Relaxed structures from a DFT study of interstitial H near the interface of h-BN on monolayer MoS2

They can include metastable forms and reference structures, such as a clean host or a free molecule. Learned potentials proposed many of the starting structures, and made any amorphous part.

A periodic cell (B126HMo26N126S52, charge +1), relaxed in r2SCAN+rVV10:
331
Lattice="11.4384 0 0 0 19.8119 0 0 0 16.3476" pbc="T T T"
S 1.684 0.459 1.514
S 10.038 1.222 1.513
S 6.958 1.984 1.516
S 3.882 2.747 1.517
S 0.804 3.509 1.516
S 9.16 4.272 1.517
S 6.081 5.034 1.518
S 3.006 5.795 1.518
S 11.365 6.559 1.518
S 8.282 7.321 1.518
S 5.204 8.08 1.518
S 2.127 8.842 1.518
S 10.485 9.605 1.518
S 7.404 10.363 1.518
S 4.324 11.123 1.517
S 1.244 11.887 1.517
S 9.604 12.648 1.517
S 6.524 13.408 1.516
S 3.442 14.171 1.516
S 0.363 14.933 1.514
S 8.722 15.695 1.514
S 5.643 16.459 1.516
S 2.563 17.221 1.514
S 10.92 17.981 1.513
S 7.839 18.746 1.513
S 4.762 19.509 1.516
Mo 8.277 0.711 3.069
Mo 5.2 1.475 3.072
Mo 2.122 2.239 3.072
Mo 10.482 3.002 3.071
Mo 7.4 3.762 3.073
Mo 4.323 4.524 3.074
Mo 1.245 5.287 3.074
Mo 9.602 6.05 3.074
Mo 6.523 6.811 3.074
Mo 3.446 7.573 3.075
Mo 0.367 8.335 3.075
Mo 8.724 9.097 3.074
Mo 5.645 9.856 3.074
Mo 2.566 10.618 3.074
Mo 10.924 11.381 3.074
Mo 7.844 12.141 3.073
Mo 4.763 12.902 3.073
Mo 1.683 13.665 3.072
Mo 10.043 14.428 3.071
Mo 6.962 15.188 3.072
Mo 3.882 15.951 3.072
Mo 0.806 16.711 3.069
Mo 9.157 17.475 3.068
Mo 6.081 18.238 3.072
Mo 3.002 18.998 3.07
Mo 11.36 19.763 3.063
S 1.683 0.457 4.622
S 10.037 1.22 4.62
S 6.958 1.982 4.626
S 3.882 2.745 4.628
S 0.804 3.508 4.628
S 9.16 4.271 4.628
S 6.082 5.033 4.629
S 3.006 5.795 4.63
S 11.364 6.559 4.63
S 8.282 7.321 4.63
S 5.205 8.08 4.631
S 2.127 8.843 4.631
S 10.485 9.606 4.63
S 7.404 10.364 4.63
S 4.324 11.124 4.63
S 1.244 11.888 4.629
S 9.604 12.65 4.628
S 6.524 13.409 4.629
S 3.442 14.172 4.629
S 0.363 14.934 4.626
S 8.722 15.697 4.626
S 5.643 16.459 4.628
S 2.562 17.221 4.627
S 10.919 17.979 4.614
S 7.84 18.746 4.626
S 4.761 19.508 4.627
H 11.187 19.51 6.579
N 11.186 19.511 7.622
B 0.031 1.175 7.917
B 4.925 6.773 7.944
N 6.287 7.242 7.944
N 3.834 7.714 7.939
B 6.559 8.659 7.939
B 4.108 9.13 7.934
N 5.47 9.602 7.929
N 3.018 10.073 7.944
N 9.554 11.018 7.949
B 10.639 16.666 7.947
N 9.547 17.619 7.947
B 0.884 18.521 7.896
B 9.762 19.014 7.89
B 4.918 0.163 7.988
N 8.729 0.165 7.955
B 2.477 0.641 7.962
N 6.279 0.636 7.981
N 3.828 1.108 7.967
N 1.381 1.587 7.976
B 9 1.589 7.977
B 6.553 2.054 7.973
N 10.37 2.058 8.001
B 4.105 2.529 7.971
N 7.92 2.523 7.991
B 1.659 3.016 8.022
N 5.467 2.995 7.962
N 3.017 3.472 7.999
B 8.191 3.945 8.019
B 5.741 4.415 7.967
B 3.29 4.891 7.991
N 7.104 4.882 7.992
N 4.652 5.356 7.959
N 2.2 5.83 8.017
B 7.376 6.301 7.987
N 8.737 6.771 8.021
B 2.473 7.246 7.981
B 0.021 7.718 8.019
N 1.383 8.187 7.988
B 9.01 8.188 7.99
N 10.371 8.658 7.995
N 7.921 9.13 7.953
B 1.656 9.602 7.959
B 10.643 10.073 7.962
N 0.567 10.545 7.953
B 8.192 10.545 7.954
B 5.742 11.016 7.964
B 3.292 11.486 7.974
N 7.103 11.49 7.97
B 0.84 11.958 7.959
N 4.652 11.959 7.995
N 2.202 12.431 7.984
B 9.826 12.431 7.956
B 7.374 12.902 8.001
N 11.188 12.905 7.954
B 4.924 13.37 8.04
N 8.736 13.377 7.982
B 2.476 13.84 8.02
N 6.285 13.845 8.049
B 0.023 14.314 7.971
N 1.385 14.787 8.005
B 9.005 14.786 7.991
N 10.37 15.264 7.963
N 7.916 15.732 8.029
B 1.665 16.19 8.01
N 3.017 16.672 8.046
N 0.568 17.145 7.952
B 8.175 17.138 8.007
B 5.735 17.612 8.046
B 3.298 18.079 8.022
N 7.097 18.089 8.018
N 4.649 18.56 8.027
N 2.2 19.031 7.966
B 7.356 19.501 7.99
B 10.643 3.487 8.058
N 0.566 3.945 8.064
N 9.553 4.415 8.067
B 0.839 5.366 8.055
B 9.826 5.834 8.058
N 11.187 6.302 8.064
N 3.835 14.315 8.061
B 6.553 15.255 8.059
B 4.109 15.724 8.069
N 5.466 16.202 8.078
B 8.732 0.164 11.247
N 2.47 0.635 11.244
N 0.018 1.106 11.228
B 1.382 1.58 11.247
N 9.005 1.578 11.242
B 10.366 2.052 11.246
N 1.652 2.993 11.25
N 10.639 3.465 11.249
N 10.64 16.673 11.242
B 0.563 17.142 11.247
B 9.55 17.614 11.247
N 0.835 18.56 11.228
B 2.199 19.032 11.249
N 9.823 19.032 11.228
B 11.185 19.503 11.241
N 4.921 0.164 11.258
B 6.282 0.636 11.26
B 3.832 1.108 11.258
N 6.554 2.05 11.256
N 4.103 2.522 11.257
B 7.915 2.524 11.256
B 5.465 2.995 11.26
B 3.015 3.466 11.259
B 0.563 3.938 11.256
N 8.188 3.937 11.254
N 5.737 4.408 11.257
B 9.549 4.41 11.257
N 3.286 4.88 11.257
B 7.098 4.882 11.258
N 0.835 5.351 11.256
B 4.648 5.353 11.259
B 2.197 5.824 11.258
N 9.822 5.823 11.255
N 7.371 6.295 11.255
B 11.184 6.296 11.258
N 4.92 6.767 11.255
B 8.732 6.768 11.257
N 2.469 7.238 11.255
B 6.281 7.239 11.256
N 0.018 7.71 11.255
B 3.83 7.711 11.256
B 1.379 8.182 11.256
N 9.005 8.182 11.254
N 6.554 8.653 11.253
B 10.366 8.654 11.255
N 4.103 9.125 11.253
B 7.915 9.125 11.254
N 1.652 9.597 11.253
B 5.464 9.597 11.254
B 3.013 10.068 11.255
N 10.639 10.069 11.253
B 0.562 10.54 11.254
N 8.188 10.54 11.252
N 5.737 11.012 11.253
B 9.549 11.011 11.254
N 3.285 11.484 11.254
B 7.098 11.483 11.255
N 0.834 11.955 11.254
B 4.647 11.955 11.256
B 2.196 12.426 11.257
N 9.822 12.427 11.253
N 7.371 12.899 11.255
B 11.184 12.897 11.256
N 4.92 13.371 11.257
B 8.732 13.369 11.257
N 2.469 13.842 11.257
B 6.282 13.841 11.26
N 0.018 14.314 11.253
B 3.831 14.313 11.261
B 1.379 14.784 11.257
N 9.005 14.786 11.254
N 6.554 15.258 11.26
B 10.367 15.255 11.255
N 4.103 15.73 11.26
B 7.916 15.728 11.259
N 1.652 16.201 11.251
B 5.465 16.2 11.264
B 3.014 16.672 11.259
N 8.189 17.145 11.252
N 5.738 17.617 11.261
N 3.286 18.089 11.253
B 7.099 18.088 11.26
B 4.649 18.56 11.263
N 7.372 19.504 11.252
N 11.182 6.292 14.448
N 5.463 16.198 14.447
B 4.918 0.159 14.539
B 2.467 0.632 14.543
N 6.28 0.631 14.547
B 0.017 1.105 14.531
N 3.829 1.103 14.549
N 1.378 1.576 14.525
B 9.005 1.576 14.525
B 6.553 2.047 14.545
N 10.366 2.048 14.5
B 4.101 2.519 14.548
N 7.915 2.518 14.519
B 1.65 2.992 14.502
N 3.012 3.462 14.524
B 10.638 3.463 14.466
N 0.561 3.934 14.458
B 8.188 3.934 14.495
B 5.737 4.406 14.545
N 9.549 4.405 14.452
B 3.284 4.878 14.526
N 7.099 4.876 14.518
B 0.833 5.35 14.463
N 2.194 5.821 14.497
B 9.821 5.821 14.456
B 7.371 6.292 14.522
N 8.732 6.763 14.486
B 2.467 7.236 14.527
B 0.016 7.707 14.489
N 1.377 8.178 14.518
B 9.004 8.178 14.514
N 10.366 8.65 14.509
N 7.915 9.122 14.549
B 1.651 9.594 14.544
B 10.638 10.065 14.541
N 0.561 10.537 14.55
B 8.187 10.538 14.548
B 5.736 11.01 14.539
B 3.286 11.481 14.531
N 7.098 11.482 14.533
B 0.835 11.952 14.546
N 4.647 11.954 14.509
N 2.197 12.425 14.522
B 9.821 12.425 14.548
B 7.369 12.897 14.505
B 4.919 13.368 14.47
N 8.731 13.369 14.524
B 2.469 13.839 14.496
N 6.281 13.84 14.461
B 0.017 14.311 14.542
N 3.83 14.311 14.454
N 1.38 14.782 14.515
B 9.003 14.783 14.523
B 6.552 15.254 14.463
N 10.365 15.255 14.547
B 4.102 15.725 14.456
N 7.913 15.727 14.495
B 1.652 16.197 14.517
N 3.013 16.669 14.483
B 8.185 17.14 14.523
B 5.735 17.611 14.487
B 3.285 18.083 14.511
N 7.096 18.084 14.514
N 4.646 18.555 14.506
N 2.196 19.028 14.542
B 7.369 19.499 14.54
N 8.731 0.16 14.55
N 5.464 2.99 14.553
N 4.646 5.348 14.553
B 4.919 6.764 14.564
N 6.281 7.235 14.562
N 3.829 7.707 14.567
B 6.554 8.651 14.564
B 4.102 9.123 14.569
N 5.464 9.595 14.574
N 3.013 10.066 14.558
N 9.549 11.009 14.552
N 11.183 12.896 14.552
B 10.638 16.669 14.557
N 0.562 17.14 14.553
N 9.548 17.613 14.559
B 0.834 18.556 14.556
B 9.82 19.028 14.561
N 11.183 19.5 14.562

A periodic cell (B126HMo26N126S52, charge +1), relaxed in r2SCAN+rVV10:
331
Lattice="11.4384 0 0 0 19.8119 0 0 0 16.3476" pbc="T T T"
S 1.714 0.514 1.513
S 10.067 1.277 1.513
S 6.987 2.039 1.516
S 3.912 2.801 1.518
S 0.834 3.564 1.517
S 9.189 4.327 1.518
S 6.11 5.089 1.519
S 3.035 5.851 1.519
S 11.394 6.614 1.52
S 8.312 7.375 1.519
S 5.234 8.134 1.519
S 2.156 8.897 1.52
S 10.514 9.659 1.52
S 7.434 10.417 1.519
S 4.353 11.177 1.519
S 1.273 11.941 1.518
S 9.633 12.703 1.518
S 6.553 13.462 1.517
S 3.472 14.226 1.517
S 0.392 14.988 1.515
S 8.751 15.749 1.514
S 5.672 16.514 1.516
S 2.593 17.275 1.514
S 10.95 18.036 1.512
S 7.868 18.801 1.512
S 4.791 19.564 1.516
Mo 11.39 0.006 3.062
Mo 8.307 0.765 3.069
Mo 5.229 1.529 3.072
Mo 2.151 2.293 3.072
Mo 10.511 3.056 3.072
Mo 7.43 3.817 3.073
Mo 4.353 4.579 3.075
Mo 1.275 5.342 3.075
Mo 9.632 6.105 3.075
Mo 6.552 6.866 3.076
Mo 3.475 7.627 3.076
Mo 0.396 8.39 3.076
Mo 8.754 9.151 3.076
Mo 5.674 9.91 3.076
Mo 2.595 10.673 3.075
Mo 10.953 11.436 3.075
Mo 7.873 12.195 3.074
Mo 4.793 12.956 3.074
Mo 1.712 13.72 3.073
Mo 10.072 14.483 3.072
Mo 6.992 15.243 3.072
Mo 3.912 16.006 3.073
Mo 0.835 16.765 3.069
Mo 9.185 17.529 3.068
Mo 6.111 18.292 3.072
Mo 3.031 19.052 3.07
S 1.712 0.511 4.622
S 10.066 1.274 4.62
S 6.988 2.037 4.626
S 3.912 2.8 4.628
S 0.833 3.562 4.629
S 9.189 4.326 4.629
S 6.111 5.087 4.63
S 3.036 5.85 4.632
S 11.394 6.613 4.631
S 8.312 7.375 4.632
S 5.234 8.134 4.632
S 2.156 8.897 4.632
S 10.514 9.66 4.631
S 7.434 10.419 4.631
S 4.353 11.179 4.631
S 1.273 11.943 4.63
S 9.633 12.705 4.629
S 6.553 13.464 4.63
S 3.471 14.227 4.629
S 0.392 14.989 4.627
S 8.751 15.752 4.626
S 5.673 16.514 4.628
S 2.592 17.276 4.627
S 10.948 18.034 4.613
S 7.869 18.8 4.625
S 4.791 19.563 4.627
H 11.18 19.495 6.585
N 11.179 19.499 7.628
B 0.024 1.163 7.924
B 4.918 6.76 7.943
N 6.28 7.229 7.943
N 3.828 7.702 7.937
B 6.553 8.646 7.941
B 4.101 9.118 7.937
N 5.463 9.589 7.935
N 3.012 10.06 7.949
N 9.547 11.005 7.95
B 10.633 16.653 7.946
N 9.54 17.606 7.945
B 0.878 18.508 7.898
B 9.755 19.001 7.893
B 4.912 0.15 7.985
N 8.723 0.152 7.959
B 2.47 0.629 7.963
N 6.272 0.623 7.979
N 3.821 1.096 7.966
N 1.374 1.575 7.982
B 8.994 1.576 7.985
B 6.547 2.041 7.975
N 10.363 2.045 8.011
B 4.098 2.517 7.972
N 7.913 2.51 7.997
B 1.652 3.003 8.026
N 5.46 2.982 7.964
N 3.01 3.459 8
B 8.185 3.932 8.023
B 5.734 4.402 7.969
B 3.284 4.878 7.99
N 7.097 4.869 7.994
N 4.645 5.343 7.958
N 2.193 5.817 8.013
B 7.369 6.288 7.987
N 8.73 6.758 8.019
B 2.466 7.233 7.977
B 0.015 7.705 8.013
N 1.376 8.174 7.982
B 9.003 8.175 7.987
N 10.364 8.646 7.989
N 7.914 9.117 7.953
B 1.65 9.589 7.958
B 10.637 10.06 7.959
N 0.56 10.532 7.952
B 8.185 10.532 7.957
B 5.735 11.003 7.973
B 3.285 11.473 7.982
N 7.096 11.477 7.977
B 0.834 11.945 7.963
N 4.646 11.946 8.006
N 2.195 12.418 7.992
B 9.819 12.418 7.958
B 7.367 12.889 8.007
N 11.182 12.892 7.957
B 4.918 13.357 8.047
N 8.729 13.364 7.985
B 2.469 13.827 8.025
B 0.017 14.301 7.973
N 1.378 14.774 8.008
B 8.998 14.773 7.991
N 10.363 15.251 7.963
N 7.909 15.718 8.026
B 1.658 16.177 8.01
N 3.011 16.659 8.043
N 0.561 17.132 7.952
B 8.168 17.125 8.002
B 5.728 17.599 8.039
B 3.292 18.066 8.018
N 7.09 18.076 8.012
N 4.642 18.547 8.021
N 2.194 19.018 7.966
B 7.349 19.488 7.988
B 10.636 3.474 8.064
N 0.559 3.932 8.068
N 9.546 4.402 8.071
B 0.832 5.353 8.054
B 9.819 5.821 8.057
N 11.18 6.289 8.06
N 6.278 13.832 8.054
N 3.828 14.302 8.066
B 6.547 15.242 8.057
B 4.102 15.711 8.068
N 5.459 16.189 8.073
B 8.726 0.15 11.247
N 2.463 0.62 11.244
N 0.012 1.092 11.228
B 1.375 1.566 11.247
N 8.999 1.564 11.242
B 10.36 2.038 11.246
N 10.633 3.45 11.249
N 10.633 16.659 11.243
B 0.557 17.128 11.247
B 9.543 17.6 11.247
N 0.829 18.546 11.228
B 2.193 19.017 11.249
N 9.817 19.017 11.227
B 11.179 19.489 11.241
N 4.915 0.149 11.258
B 6.276 0.622 11.26
B 3.826 1.093 11.258
N 6.548 2.036 11.256
N 4.097 2.507 11.257
B 7.909 2.509 11.256
N 1.646 2.978 11.25
B 5.459 2.981 11.261
B 3.009 3.452 11.259
B 0.557 3.924 11.256
N 8.182 3.922 11.255
N 5.731 4.394 11.258
B 9.543 4.396 11.258
N 3.28 4.866 11.258
B 7.092 4.867 11.259
N 0.829 5.337 11.257
B 4.641 5.339 11.26
B 2.191 5.81 11.26
N 9.816 5.809 11.257
N 7.364 6.281 11.257
B 11.178 6.282 11.259
N 4.913 6.753 11.257
B 8.726 6.753 11.258
N 2.463 7.224 11.257
B 6.275 7.225 11.257
N 0.011 7.696 11.256
B 3.824 7.697 11.258
B 1.373 8.168 11.257
N 8.999 8.168 11.255
N 6.548 8.639 11.255
B 10.36 8.639 11.257
N 4.096 9.111 11.255
B 7.909 9.111 11.256
N 1.645 9.583 11.255
B 5.458 9.583 11.256
B 3.007 10.054 11.256
N 10.633 10.054 11.255
B 0.556 10.526 11.256
N 8.182 10.526 11.254
N 5.731 10.998 11.255
B 9.543 10.997 11.256
N 3.279 11.469 11.255
B 7.092 11.469 11.257
N 0.828 11.941 11.255
B 4.641 11.94 11.258
B 2.19 12.412 11.258
N 9.816 12.413 11.255
N 7.365 12.885 11.257
B 11.177 12.883 11.257
N 4.914 13.356 11.258
B 8.726 13.355 11.258
N 2.462 13.828 11.258
B 6.275 13.827 11.261
N 0.011 14.3 11.254
B 3.824 14.299 11.262
B 1.373 14.77 11.258
N 8.999 14.772 11.255
N 6.548 15.244 11.261
B 10.36 15.241 11.255
N 4.097 15.716 11.261
B 7.91 15.713 11.26
N 1.646 16.187 11.251
B 5.459 16.186 11.265
B 3.008 16.657 11.26
N 8.183 17.131 11.252
N 5.732 17.603 11.261
N 3.28 18.074 11.253
B 7.093 18.074 11.26
B 4.643 18.546 11.263
N 7.366 19.489 11.252
N 9.542 4.39 14.449
B 4.911 0.144 14.543
N 8.725 0.146 14.547
B 2.46 0.617 14.541
N 6.273 0.616 14.549
B 0.01 1.09 14.523
N 1.371 1.561 14.519
B 8.998 1.561 14.518
B 6.547 2.032 14.543
N 10.359 2.033 14.49
B 4.094 2.505 14.547
N 7.909 2.504 14.513
B 1.643 2.977 14.498
N 3.005 3.448 14.523
B 10.631 3.448 14.46
N 0.554 3.92 14.455
B 8.181 3.919 14.491
B 5.73 4.391 14.545
B 3.277 4.863 14.529
N 7.092 4.862 14.518
B 0.826 5.335 14.466
N 2.187 5.806 14.503
B 9.814 5.806 14.459
B 7.364 6.277 14.525
N 11.175 6.277 14.454
N 8.725 6.748 14.492
B 2.46 7.221 14.534
B 0.009 7.692 14.498
N 1.371 8.164 14.527
B 8.997 8.164 14.521
N 10.359 8.635 14.518
B 1.644 9.579 14.548
B 10.631 10.05 14.546
B 8.18 10.523 14.548
B 5.729 10.996 14.533
B 3.279 11.467 14.525
N 7.091 11.468 14.528
B 0.828 11.938 14.545
N 4.64 11.939 14.501
N 2.19 12.41 14.517
B 9.814 12.41 14.548
B 7.362 12.882 14.503
B 4.912 13.353 14.465
N 8.724 13.354 14.524
B 2.462 13.824 14.492
N 6.274 13.825 14.459
B 0.011 14.296 14.542
N 3.823 14.296 14.451
N 1.373 14.768 14.514
B 8.996 14.768 14.526
B 6.545 15.239 14.466
B 4.095 15.71 14.458
N 7.906 15.712 14.5
B 1.645 16.182 14.519
N 5.456 16.183 14.453
N 3.006 16.654 14.487
B 8.179 17.126 14.528
B 5.728 17.597 14.495
B 3.278 18.069 14.515
N 7.089 18.07 14.521
N 4.639 18.541 14.513
N 2.189 19.013 14.543
B 7.362 19.485 14.542
N 3.822 1.089 14.55
N 5.457 2.975 14.552
N 4.639 5.334 14.556
B 4.912 6.749 14.568
N 6.274 7.22 14.566
N 3.822 7.692 14.572
B 6.547 8.636 14.566
B 4.095 9.108 14.57
N 7.908 9.107 14.552
N 5.457 9.58 14.571
N 3.006 10.052 14.557
N 0.555 10.523 14.553
N 9.542 10.995 14.555
N 11.176 12.882 14.551
N 10.358 15.24 14.55
B 10.631 16.654 14.559
N 0.555 17.126 14.555
N 9.541 17.598 14.562
B 0.827 18.541 14.555
B 9.814 19.014 14.559
N 11.176 19.486 14.556

A periodic cell (B126HMo26N126S52, net moment 1 μB), relaxed in r2SCAN+rVV10:
331
Lattice="11.4384 0 0 0 19.8119 0 0 0 16.3476" pbc="T T T"
S 1.697 0.524 1.519
S 10.05 1.288 1.519
S 6.97 2.05 1.521
S 3.894 2.812 1.523
S 0.816 3.575 1.522
S 9.171 4.338 1.523
S 6.092 5.099 1.524
S 3.017 5.86 1.525
S 11.375 6.623 1.525
S 8.292 7.385 1.525
S 5.214 8.143 1.524
S 2.137 8.905 1.525
S 10.494 9.667 1.525
S 7.414 10.425 1.524
S 4.334 11.185 1.524
S 1.254 11.948 1.524
S 9.614 12.71 1.523
S 6.534 13.469 1.523
S 3.453 14.233 1.522
S 0.374 14.995 1.52
S 8.733 15.757 1.519
S 5.655 16.522 1.521
S 2.576 17.284 1.518
S 10.932 18.044 1.518
S 7.851 18.81 1.518
S 4.774 19.573 1.521
Mo 11.373 0.016 3.064
Mo 8.289 0.775 3.071
Mo 5.212 1.54 3.074
Mo 2.134 2.304 3.074
Mo 10.494 3.068 3.074
Mo 7.412 3.828 3.076
Mo 4.335 4.59 3.077
Mo 1.257 5.353 3.078
Mo 9.613 6.115 3.078
Mo 6.533 6.876 3.078
Mo 3.457 7.637 3.079
Mo 0.377 8.399 3.079
Mo 8.734 9.16 3.078
Mo 5.655 9.919 3.078
Mo 2.576 10.681 3.078
Mo 10.934 11.443 3.077
Mo 7.855 12.203 3.077
Mo 4.774 12.964 3.077
Mo 1.694 13.727 3.075
Mo 10.054 14.49 3.074
Mo 6.975 15.25 3.074
Mo 3.895 16.013 3.075
Mo 0.82 16.773 3.07
Mo 9.167 17.538 3.069
Mo 6.094 18.301 3.073
Mo 3.015 19.061 3.071
S 1.696 0.521 4.62
S 10.049 1.284 4.619
S 6.97 2.047 4.625
S 3.894 2.81 4.627
S 0.815 3.572 4.628
S 9.171 4.336 4.628
S 6.092 5.097 4.63
S 3.017 5.859 4.631
S 11.375 6.623 4.631
S 8.292 7.384 4.632
S 5.215 8.143 4.633
S 2.137 8.906 4.632
S 10.494 9.668 4.631
S 7.414 10.427 4.631
S 4.334 11.187 4.631
S 1.254 11.951 4.63
S 9.614 12.712 4.628
S 6.535 13.472 4.629
S 3.453 14.235 4.628
S 0.374 14.997 4.625
S 8.734 15.76 4.625
S 5.655 16.523 4.626
S 2.575 17.285 4.625
S 10.931 18.043 4.61
S 7.852 18.81 4.623
S 4.774 19.572 4.624
H 11.183 19.487 6.561
N 11.184 19.494 7.607
N 8.728 0.147 7.947
B 2.475 0.624 7.949
B 0.029 1.157 7.905
B 4.923 6.756 7.945
N 6.285 7.224 7.946
N 3.833 7.697 7.944
B 6.557 8.641 7.943
B 4.106 9.113 7.941
N 5.468 9.584 7.941
B 10.637 16.649 7.934
N 0.566 17.128 7.939
N 9.545 17.602 7.935
B 0.882 18.504 7.878
B 9.761 18.997 7.875
B 4.917 0.145 7.973
N 6.277 0.619 7.971
N 3.826 1.091 7.958
N 1.379 1.57 7.971
B 8.999 1.571 7.972
B 6.552 2.036 7.965
N 10.369 2.04 8.001
B 4.103 2.512 7.964
N 7.919 2.505 7.991
B 1.657 2.998 8.02
N 5.465 2.978 7.96
N 3.015 3.454 7.999
B 8.19 3.927 8.018
B 5.739 4.397 7.965
B 3.288 4.873 7.99
N 7.102 4.865 7.993
N 4.65 5.338 7.96
N 2.198 5.812 8.019
B 7.374 6.283 7.985
N 8.735 6.753 8.02
B 2.471 7.229 7.981
B 0.02 7.7 8.014
N 1.381 8.169 7.988
B 9.008 8.17 7.987
N 10.369 8.641 7.992
N 7.919 9.112 7.957
B 1.654 9.584 7.96
N 3.017 10.056 7.954
B 10.642 10.056 7.958
N 0.565 10.528 7.954
B 8.191 10.528 7.957
B 5.74 10.999 7.976
N 9.552 11.001 7.952
B 3.29 11.469 7.983
N 7.101 11.472 7.983
B 0.839 11.941 7.96
N 4.651 11.942 8.012
N 2.2 12.413 7.993
B 9.824 12.414 7.956
B 7.372 12.885 8.009
N 11.187 12.887 7.956
B 4.923 13.353 8.05
N 8.734 13.36 7.988
B 2.474 13.823 8.022
B 0.021 14.297 7.967
N 1.383 14.77 8.004
B 9.003 14.769 7.988
N 10.368 15.247 7.958
N 7.914 15.714 8.027
B 1.663 16.172 7.999
N 3.016 16.655 8.037
B 8.173 17.121 7.995
B 5.733 17.594 8.033
B 3.296 18.062 8.006
N 7.095 18.071 8.007
N 4.647 18.542 8.014
N 2.198 19.014 7.952
B 7.354 19.484 7.977
B 10.641 3.469 8.059
N 0.564 3.927 8.068
N 9.551 4.397 8.07
B 0.837 5.348 8.055
B 9.824 5.816 8.056
N 11.185 6.284 8.065
N 6.283 13.828 8.059
N 3.833 14.298 8.067
B 6.552 15.238 8.057
B 4.107 15.707 8.064
N 5.464 16.184 8.074
B 8.731 0.145 11.242
N 2.469 0.616 11.239
N 0.017 1.087 11.224
B 1.381 1.56 11.243
N 9.005 1.559 11.238
B 10.366 2.033 11.243
N 1.652 2.974 11.247
N 10.638 3.445 11.247
N 1.651 16.182 11.248
N 10.639 16.654 11.239
B 0.562 17.123 11.243
N 8.188 17.126 11.248
B 9.549 17.595 11.243
N 3.286 18.069 11.249
N 0.834 18.541 11.224
B 2.198 19.012 11.244
N 9.822 19.012 11.223
N 7.371 19.485 11.247
B 11.184 19.484 11.237
N 4.92 0.144 11.254
B 6.281 0.617 11.256
B 3.832 1.089 11.254
N 6.553 2.031 11.252
N 4.103 2.502 11.254
B 7.914 2.504 11.253
B 5.464 2.976 11.258
B 3.014 3.447 11.257
B 0.562 3.919 11.254
N 8.187 3.917 11.253
N 5.736 4.389 11.257
B 9.548 4.391 11.256
N 3.285 4.861 11.257
B 7.097 4.862 11.259
N 0.834 5.332 11.256
B 4.647 5.334 11.26
B 2.196 5.805 11.26
N 9.821 5.804 11.257
N 7.37 6.276 11.257
B 11.183 6.277 11.259
N 4.919 6.748 11.258
B 8.731 6.748 11.259
N 2.468 7.219 11.258
B 6.28 7.22 11.259
N 0.017 7.691 11.258
B 3.829 7.691 11.259
B 1.378 8.163 11.259
N 9.004 8.163 11.257
N 6.553 8.634 11.257
B 10.366 8.634 11.258
N 4.102 9.106 11.257
B 7.915 9.106 11.258
N 1.651 9.578 11.257
B 5.463 9.578 11.258
B 3.012 10.049 11.258
N 10.638 10.049 11.256
B 0.561 10.521 11.258
N 8.187 10.521 11.256
N 5.736 10.993 11.256
B 9.549 10.992 11.257
N 3.285 11.464 11.257
B 7.098 11.464 11.258
N 0.834 11.936 11.256
B 4.646 11.936 11.259
B 2.195 12.407 11.259
N 9.821 12.408 11.255
N 7.37 12.88 11.257
B 11.183 12.878 11.257
B 8.732 13.35 11.258
N 4.919 13.351 11.259
N 2.467 13.823 11.257
B 6.281 13.822 11.261
N 0.017 14.295 11.253
B 3.83 14.294 11.261
B 1.379 14.765 11.256
N 9.005 14.767 11.253
N 6.554 15.239 11.259
B 10.366 15.236 11.253
N 4.102 15.711 11.259
B 7.915 15.708 11.258
B 5.464 16.181 11.262
B 3.014 16.652 11.257
N 5.737 17.598 11.258
B 7.098 18.069 11.256
B 4.648 18.541 11.259
N 0.56 3.914 14.449
N 9.548 4.385 14.446
N 3.829 14.291 14.449
N 5.462 16.177 14.448
B 4.917 0.139 14.543
N 8.73 0.14 14.54
B 2.466 0.612 14.54
N 6.279 0.611 14.546
B 0.015 1.084 14.519
N 3.828 1.083 14.547
N 1.377 1.556 14.512
B 9.003 1.555 14.515
B 6.552 2.026 14.544
N 10.365 2.027 14.484
B 4.1 2.499 14.547
N 7.914 2.498 14.51
B 1.649 2.971 14.495
N 3.01 3.442 14.518
B 10.637 3.443 14.457
B 8.187 3.914 14.493
B 5.735 4.385 14.547
B 3.282 4.857 14.527
N 7.097 4.856 14.518
B 0.832 5.329 14.464
N 2.193 5.8 14.498
B 9.82 5.8 14.461
B 7.37 6.271 14.528
N 11.181 6.271 14.452
N 8.731 6.742 14.493
B 2.465 7.215 14.533
B 0.015 7.686 14.499
N 1.376 8.158 14.524
B 9.003 8.158 14.524
N 10.364 8.629 14.519
B 5.735 10.99 14.533
B 3.284 11.461 14.526
N 7.096 11.462 14.525
B 0.833 11.932 14.549
N 4.646 11.933 14.498
N 2.195 12.404 14.517
B 7.368 12.877 14.501
B 4.918 13.348 14.464
N 8.729 13.348 14.52
B 2.468 13.819 14.494
N 6.279 13.82 14.454
B 0.016 14.29 14.543
N 1.378 14.762 14.514
B 9.002 14.763 14.523
B 6.551 15.234 14.463
N 10.364 15.234 14.546
B 4.101 15.705 14.458
N 7.912 15.706 14.493
B 1.65 16.176 14.52
N 3.011 16.648 14.485
B 8.184 17.12 14.524
B 5.734 17.591 14.493
B 3.283 18.063 14.516
N 7.095 18.064 14.515
N 4.644 18.535 14.511
N 2.194 19.007 14.539
B 7.368 19.479 14.541
N 11.182 19.48 14.549
N 5.462 2.97 14.55
N 4.645 5.328 14.553
B 4.917 6.744 14.568
N 6.28 7.214 14.565
N 3.827 7.687 14.569
B 6.552 8.63 14.568
B 4.1 9.102 14.569
N 7.914 9.102 14.553
B 1.649 9.573 14.55
N 5.463 9.575 14.568
N 3.011 10.046 14.555
B 10.636 10.045 14.55
N 0.56 10.517 14.554
B 8.185 10.518 14.55
N 9.547 10.989 14.555
B 9.819 12.404 14.55
N 11.182 12.876 14.552
B 10.636 16.649 14.557
N 0.56 17.12 14.551
N 9.546 17.593 14.555
B 0.833 18.536 14.553
B 9.819 19.008 14.555
